Relaxed structures from a DFT study of Ni substituting for Al at the coincidence interface of NiAl(110) with two sheets of graphene

They can include metastable forms and reference structures, such as a clean host or a free molecule. Learned potentials proposed many of the starting structures, and made any amorphous part.

A slab (Al53C80Ni55), relaxed in r2SCAN+rVV10 with the first 58 atoms held:
188
Lattice="8.5725 0 0 0 12.1234 0 0 0 30.2" pbc="T T F"
C 2.044 1.199 9.864
C 3.47 1.199 9.864
C 6.331 1.199 9.865
C 7.757 1.199 9.866
C 1.327 2.412 9.865
C 4.187 2.412 9.863
C 5.614 2.412 9.862
C 8.474 2.412 9.865
C 2.045 3.624 9.863
C 3.47 3.624 9.86
C 6.331 3.624 9.861
C 7.756 3.624 9.864
C 1.327 4.836 9.861
C 4.188 4.836 9.86
C 5.614 4.836 9.861
C 8.475 4.836 9.862
C 2.044 6.049 9.86
C 3.47 6.049 9.861
C 6.331 6.049 9.863
C 7.757 6.049 9.862
C 1.327 7.261 9.861
C 4.188 7.262 9.86
C 5.614 7.262 9.861
C 8.475 7.261 9.862
C 2.045 8.473 9.863
C 3.47 8.473 9.86
C 6.331 8.473 9.861
C 7.756 8.473 9.864
C 1.327 9.686 9.865
C 4.187 9.686 9.863
C 5.614 9.685 9.862
C 8.474 9.686 9.865
C 2.044 10.899 9.864
C 3.47 10.899 9.864
C 6.331 10.898 9.865
C 7.757 10.898 9.866
C 1.327 12.11 9.864
C 4.188 12.11 9.863
C 5.613 12.11 9.865
C 8.475 12.11 9.866
Al 0.838 2.009 13.417
Al 3.696 2.007 13.418
Al 6.553 2.006 13.42
Al 0.839 6.049 13.422
Al 3.695 6.049 13.416
Al 6.554 6.049 13.416
Al 0.838 10.088 13.417
Al 3.696 10.09 13.418
Al 6.553 10.091 13.42
Ni 2.267 4.027 13.597
Ni 5.124 4.03 13.598
Ni 7.98 4.028 13.596
Ni 2.267 8.07 13.597
Ni 5.124 8.068 13.598
Ni 7.98 8.07 13.596
Ni 2.263 12.11 13.598
Ni 5.123 12.11 13.597
Ni 7.985 12.11 13.596
C 0.558 1.123 6.492
C 3.42 1.123 6.492
C 4.845 1.123 6.492
C 7.706 1.123 6.492
C 1.277 2.336 6.492
C 2.701 2.336 6.491
C 5.563 2.336 6.492
C 6.988 2.336 6.492
C 0.558 3.548 6.491
C 3.42 3.548 6.491
C 4.845 3.548 6.491
C 7.706 3.548 6.491
C 1.277 4.76 6.49
C 2.701 4.76 6.49
C 5.563 4.76 6.49
C 6.988 4.76 6.49
C 0.558 5.973 6.49
C 3.42 5.973 6.49
C 4.845 5.973 6.49
C 7.706 5.973 6.49
C 1.277 7.185 6.49
C 2.701 7.185 6.49
C 5.563 7.185 6.49
C 6.988 7.185 6.49
C 0.558 8.397 6.491
C 3.42 8.397 6.491
C 4.845 8.397 6.491
C 7.706 8.397 6.491
C 1.277 9.61 6.492
C 2.701 9.61 6.491
C 5.563 9.61 6.492
C 6.988 9.61 6.492
C 0.558 10.822 6.492
C 3.42 10.822 6.492
C 4.845 10.822 6.492
C 7.706 10.822 6.492
C 1.277 12.034 6.492
C 2.701 12.034 6.492
C 5.563 12.034 6.492
C 6.988 12.034 6.492
Ni 2.266 2.008 15.534
Ni 5.125 2.008 15.535
Ni 7.981 2.008 15.535
Al 0.836 4.027 15.511
Al 3.697 4.027 15.512
Al 6.553 4.028 15.511
Ni 2.267 6.049 15.533
Ni 5.122 6.049 15.529
Ni 7.982 6.049 15.529
Al 0.835 8.07 15.511
Al 3.697 8.07 15.512
Al 6.553 8.069 15.511
Ni 2.266 10.089 15.534
Ni 5.124 10.089 15.535
Ni 7.981 10.089 15.535
Al 0.837 12.11 15.514
Al 3.695 12.11 15.513
Al 6.553 12.11 15.511
Al 0.836 2.007 17.546
Al 3.696 2.006 17.546
Al 6.553 2.011 17.547
Ni 2.267 4.026 17.517
Ni 5.13 4.028 17.531
Ni 7.975 4.028 17.531
Al 0.839 6.048 17.54
Al 3.694 6.049 17.54
Al 6.552 6.049 17.536
Ni 2.265 8.071 17.517
Ni 5.13 8.069 17.531
Ni 7.975 8.069 17.531
Al 0.836 10.091 17.546
Al 3.696 10.09 17.546
Al 6.552 10.086 17.547
Ni 2.266 12.11 17.529
Ni 5.127 12.11 17.526
Ni 7.978 12.11 17.526
Al 0.842 4.023 19.548
Al 3.69 4.024 19.548
Ni 5.104 6.05 19.542
Ni 8.001 6.048 19.542
Al 0.842 8.073 19.549
Al 3.69 8.074 19.548
Ni 2.267 2 19.575
Ni 5.132 2.018 19.572
Ni 7.973 2.018 19.571
Al 6.553 4.072 19.59
Ni 2.266 6.048 19.567
Al 6.552 8.025 19.59
Ni 2.266 10.097 19.575
Ni 5.132 10.079 19.571
Ni 7.973 10.079 19.573
Al 0.83 12.111 19.556
Al 3.702 12.11 19.555
Al 6.552 12.11 19.556
Ni 6.553 6.048 21.525
Al 0.833 2.018 21.584
Al 3.7 2.017 21.584
Al 6.553 2.005 21.584
Ni 2.267 4.036 21.564
Ni 5.118 4.032 21.565
Ni 7.988 4.032 21.564
Al 0.81 6.048 21.552
Al 3.722 6.049 21.552
Ni 2.265 8.061 21.564
Ni 5.117 8.064 21.564
Ni 7.987 8.065 21.565
Al 0.833 10.08 21.584
Al 3.699 10.079 21.584
Al 6.552 10.092 21.584
Ni 2.266 12.11 21.566
Ni 5.121 12.11 21.567
Ni 7.984 12.11 21.567
Ni 5.113 6.047 23.438
Ni 7.992 6.049 23.438
Ni 2.266 2.009 23.493
Ni 5.127 2.012 23.497
Ni 7.979 2.012 23.497
Ni 2.266 6.048 23.462
Ni 2.266 10.088 23.493
Ni 5.126 10.085 23.497
Ni 7.978 10.084 23.497
Al 6.553 4.057 23.618
Al 6.552 8.04 23.618
Al 0.834 4.035 23.682
Al 3.698 4.035 23.683
Al 0.834 8.062 23.683
Al 3.698 8.062 23.682
Al 0.835 12.11 23.686
Al 3.698 12.11 23.686
Al 6.552 12.11 23.692

A slab (Al53C80Ni55, net moment 0.6 μB), relaxed in r2SCAN+rVV10 with the first 58 atoms held:
188
Lattice="8.5725 0 0 0 12.1234 0 0 0 30.2" pbc="T T F"
C 2.044 1.199 9.864
C 3.47 1.199 9.864
C 6.331 1.199 9.865
C 7.757 1.199 9.866
C 1.327 2.412 9.865
C 4.187 2.412 9.863
C 5.614 2.412 9.862
C 8.474 2.412 9.865
C 2.045 3.624 9.863
C 3.47 3.624 9.86
C 6.331 3.624 9.861
C 7.756 3.624 9.864
C 1.327 4.836 9.861
C 4.188 4.836 9.86
C 5.614 4.836 9.861
C 8.475 4.836 9.862
C 2.044 6.049 9.86
C 3.47 6.049 9.861
C 6.331 6.049 9.863
C 7.757 6.049 9.862
C 1.327 7.261 9.861
C 4.188 7.262 9.86
C 5.614 7.262 9.861
C 8.475 7.261 9.862
C 2.045 8.473 9.863
C 3.47 8.473 9.86
C 6.331 8.473 9.861
C 7.756 8.473 9.864
C 1.327 9.686 9.865
C 4.187 9.686 9.863
C 5.614 9.685 9.862
C 8.474 9.686 9.865
C 2.044 10.899 9.864
C 3.47 10.899 9.864
C 6.331 10.898 9.865
C 7.757 10.898 9.866
C 1.327 12.11 9.864
C 4.188 12.11 9.863
C 5.613 12.11 9.865
C 8.475 12.11 9.866
Al 0.838 2.009 13.417
Al 3.696 2.007 13.418
Al 6.553 2.006 13.42
Al 0.839 6.049 13.422
Al 3.695 6.049 13.416
Al 6.554 6.049 13.416
Al 0.838 10.088 13.417
Al 3.696 10.09 13.418
Al 6.553 10.091 13.42
Ni 2.267 4.027 13.597
Ni 5.124 4.03 13.598
Ni 7.98 4.028 13.596
Ni 2.267 8.07 13.597
Ni 5.124 8.068 13.598
Ni 7.98 8.07 13.596
Ni 2.263 12.11 13.598
Ni 5.123 12.11 13.597
Ni 7.985 12.11 13.596
C 0.607 1.156 6.491
C 3.468 1.156 6.491
C 4.893 1.156 6.491
C 7.755 1.156 6.491
C 1.325 2.368 6.491
C 2.75 2.368 6.491
C 5.612 2.368 6.491
C 7.036 2.368 6.491
C 0.607 3.58 6.49
C 3.468 3.581 6.49
C 4.893 3.58 6.49
C 7.755 3.581 6.491
C 1.325 4.793 6.49
C 2.75 4.793 6.49
C 5.612 4.793 6.49
C 7.036 4.793 6.49
C 0.607 6.005 6.49
C 3.468 6.005 6.49
C 4.893 6.005 6.49
C 7.755 6.005 6.49
C 1.325 7.218 6.49
C 2.75 7.218 6.49
C 5.612 7.218 6.49
C 7.036 7.218 6.49
C 0.607 8.43 6.49
C 3.468 8.43 6.49
C 4.893 8.43 6.49
C 7.755 8.43 6.491
C 1.325 9.642 6.491
C 2.75 9.642 6.491
C 5.612 9.642 6.491
C 7.036 9.642 6.491
C 0.607 10.854 6.491
C 3.468 10.855 6.491
C 4.893 10.854 6.491
C 7.755 10.855 6.491
C 1.325 12.067 6.491
C 2.75 12.067 6.491
C 5.612 12.067 6.491
C 7.036 12.067 6.491
Ni 2.265 2.007 15.535
Ni 5.125 2.007 15.535
Ni 7.982 2.009 15.537
Al 0.837 4.028 15.511
Al 3.695 4.027 15.511
Al 6.552 4.028 15.512
Ni 2.268 6.049 15.53
Ni 5.123 6.049 15.53
Ni 7.98 6.049 15.529
Al 0.837 8.069 15.511
Al 3.695 8.07 15.511
Al 6.552 8.07 15.512
Ni 2.265 10.09 15.535
Ni 5.125 10.09 15.535
Ni 7.982 10.089 15.537
Al 0.835 12.11 15.513
Al 3.695 12.11 15.512
Al 6.555 12.11 15.511
Al 0.838 2.007 17.55
Al 3.695 2.006 17.545
Al 6.552 2.007 17.55
Ni 2.267 4.028 17.526
Ni 5.123 4.028 17.526
Ni 7.981 4.026 17.524
Al 0.837 6.048 17.538
Al 3.695 6.049 17.54
Al 6.553 6.049 17.538
Ni 2.267 8.069 17.526
Ni 5.123 8.069 17.526
Ni 7.982 8.071 17.524
Al 0.838 10.09 17.55
Al 3.695 10.091 17.545
Al 6.552 10.091 17.55
Ni 2.262 12.11 17.523
Ni 5.128 12.11 17.523
Ni 7.981 12.11 17.534
Al 3.695 12.11 19.542
Ni 2.273 2.006 19.581
Ni 5.118 2.007 19.581
Ni 7.98 2.009 19.581
Al 0.838 4.027 19.551
Al 3.695 4.028 19.555
Al 6.552 4.027 19.551
Ni 2.264 6.049 19.561
Ni 5.126 6.049 19.561
Ni 7.981 6.049 19.56
Al 0.838 8.07 19.551
Al 3.695 8.07 19.555
Al 6.552 8.071 19.551
Ni 2.272 10.091 19.582
Ni 5.117 10.091 19.581
Ni 7.982 10.088 19.581
Al 0.834 12.111 19.567
Al 6.556 12.11 19.567
Ni 2.263 12.111 21.549
Ni 5.127 12.11 21.549
Al 0.838 2.011 21.59
Al 3.695 1.991 21.606
Al 6.551 2.011 21.591
Ni 2.265 4.032 21.558
Ni 5.125 4.031 21.558
Ni 7.981 4.03 21.563
Al 0.837 6.049 21.575
Al 3.695 6.049 21.576
Al 6.553 6.049 21.575
Ni 2.265 8.066 21.558
Ni 5.125 8.066 21.558
Ni 7.981 8.068 21.563
Al 0.839 10.086 21.591
Al 3.695 10.106 21.606
Al 6.552 10.086 21.59
Ni 7.981 12.11 21.609
Ni 2.271 2.03 23.498
Ni 5.118 2.03 23.499
Ni 7.981 1.978 23.502
Ni 2.256 6.049 23.486
Ni 5.134 6.048 23.486
Ni 7.981 6.049 23.485
Ni 2.272 10.068 23.499
Ni 5.119 10.067 23.498
Ni 7.982 10.119 23.502
Ni 3.695 12.11 23.524
Al 0.834 4.022 23.684
Al 3.694 4.048 23.675
Al 6.556 4.022 23.684
Al 3.696 8.049 23.675
Al 0.834 8.075 23.684
Al 6.556 8.075 23.684
Al 0.932 12.111 23.693
Al 6.458 12.11 23.693
